Relaxed surfaces of SiMn3 (Fm-3m)

Miller indices refer to the conventional cell with roughly a = 5.7 Å. A slab's termination, or an adsorbate's site, needn't be the most stable one. Unless it was free, the lattice is the bulk crystal's, which may come from another functional.

A (110) slab (18 Mn and 6 Si atoms, net moment 2 μB), relaxed in r2SCAN:
24
Lattice="3.9915 0 0 0 5.6449 0 0 0 24.2589" pbc="T T F"
Mn 1.996 1.386 7.037
Mn 0 2.822 7.007
Mn 1.996 4.259 7.037
Si 0 0 7.11
Mn 1.996 0 9.115
Mn 0 1.43 9.11
Si 1.996 2.822 9.125
Mn 0 4.215 9.11
Si 0 0 11.119
Mn 1.996 1.405 11.132
Mn 0 2.822 11.113
Mn 1.996 4.24 11.132
Mn 1.996 0 13.146
Mn 0 1.418 13.127
Si 1.996 2.822 13.14
Mn 0 4.227 13.127
Si 0 0 15.134
Mn 1.996 1.392 15.149
Mn 0 2.822 15.144
Mn 1.996 4.253 15.149
Si 1.996 2.822 17.149
Mn 0 1.436 17.222
Mn 0 4.208 17.222
Mn 1.996 0 17.251

A (111) slab (12 Mn and 4 Si atoms), relaxed in r2SCAN with the first 6 atoms held:
16
Lattice="3.9915 0 0 -1.9958 3.4568 0 0 0 26.5016" pbc="T T F"
Mn 0 0 11.214
Si 0 2.305 12.029
Mn 1.996 1.152 12.843
Mn 0 0 13.658
Mn 0 2.305 14.473
Si 1.996 1.152 15.288
Mn 0 2.305 6.83
Mn 1.996 1.152 7.969
Si 0 0 8.8
Mn 0 2.305 9.505
Mn 1.996 1.152 10.425
Mn 0 0 16.074
Mn 0 2.305 16.938
Mn 1.996 1.152 17.783
Si 0 0 18.438
Mn 0 2.305 19.378

A (100) slab (12 Mn and 4 Si atoms, net moment 1.9 μB), relaxed in r2SCAN with the first 8 atoms held:
16
Lattice="3.9915 0 0 0 3.9915 0 0 0 24.1586" pbc="T T F"
Mn 1.996 0 9.962
Mn 0 1.996 9.962
Si 0 0 11.374
Mn 1.996 1.996 11.374
Mn 1.996 0 12.785
Mn 0 1.996 12.785
Mn 0 0 14.196
Si 1.996 1.996 14.196
Mn 1.996 0 6.859
Mn 0 1.996 6.859
Mn 0 0 8.427
Si 1.996 1.996 8.602
Mn 1.996 0 15.67
Mn 0 1.996 15.67
Si 0 0 17.05
Mn 1.996 1.996 17.345

A (331) slab (48 Mn and 16 Si atoms, net moment 8.8 μB), relaxed in r2SCAN:
64
Lattice="3.9915 0 0 0 17.3988 0 0 0 24.6402" pbc="T T F"
Mn 0 2.951 6.906
Mn 0 10.059 7.299
Mn 1.996 1.287 7.375
Si 1.996 8.595 7.681
Mn 1.996 5.689 7.812
Si 0 17.295 7.834
Mn 1.996 12.829 7.866
Mn 1.996 15.841 7.99
Mn 0 7.257 8.082
Mn 0 14.342 8.516
Mn 0 4.531 8.811
Si 1.996 3.127 9.053
Mn 1.996 10.572 9.116
Si 0 11.846 9.179
Mn 0 1.819 9.335
Mn 1.996 0.366 9.702
Mn 0 9.189 9.653
Mn 1.996 7.657 9.915
Mn 0 16.377 10.056
Si 0 6.401 10.403
Si 1.996 15.135 10.462
Mn 1.996 5.019 10.59
Mn 1.996 12.423 10.777
Mn 0 13.722 10.927
Mn 0 3.609 11.058
Mn 1.996 2.271 11.307
Si 1.996 9.622 11.421
Mn 0 11 11.492
Si 0 0.861 11.648
Mn 0 8.29 11.93
Mn 1.996 16.946 12.036
Mn 1.996 6.828 12.236
Mn 0 15.607 12.404
Mn 0 5.489 12.605
Mn 1.996 14.145 12.711
Si 1.996 4.175 12.993
Mn 1.996 11.436 13.148
Si 0 12.813 13.219
Mn 0 2.765 13.333
Mn 1.996 1.428 13.583
Mn 1.996 8.714 13.713
Mn 0 10.012 13.863
Mn 0 0.018 14.05
Si 0 7.3 14.179
Si 1.996 16.035 14.237
Mn 1.996 6.058 14.584
Mn 0 14.778 14.726
Mn 0 4.671 14.938
Mn 1.996 13.246 14.987
Mn 1.996 3.217 15.305
Si 1.996 10.59 15.461
Mn 0 11.863 15.524
Si 0 1.909 15.587
Mn 1.996 0.506 15.829
Mn 1.996 8.093 16.124
Mn 1.996 15.179 16.559
Mn 0 6.594 16.65
Si 1.996 5.14 16.806
Mn 0 9.606 16.774
Mn 0 16.746 16.828
Si 0 13.84 16.959
Mn 0 3.749 17.265
Mn 1.996 12.376 17.342
Mn 1.996 2.086 17.734
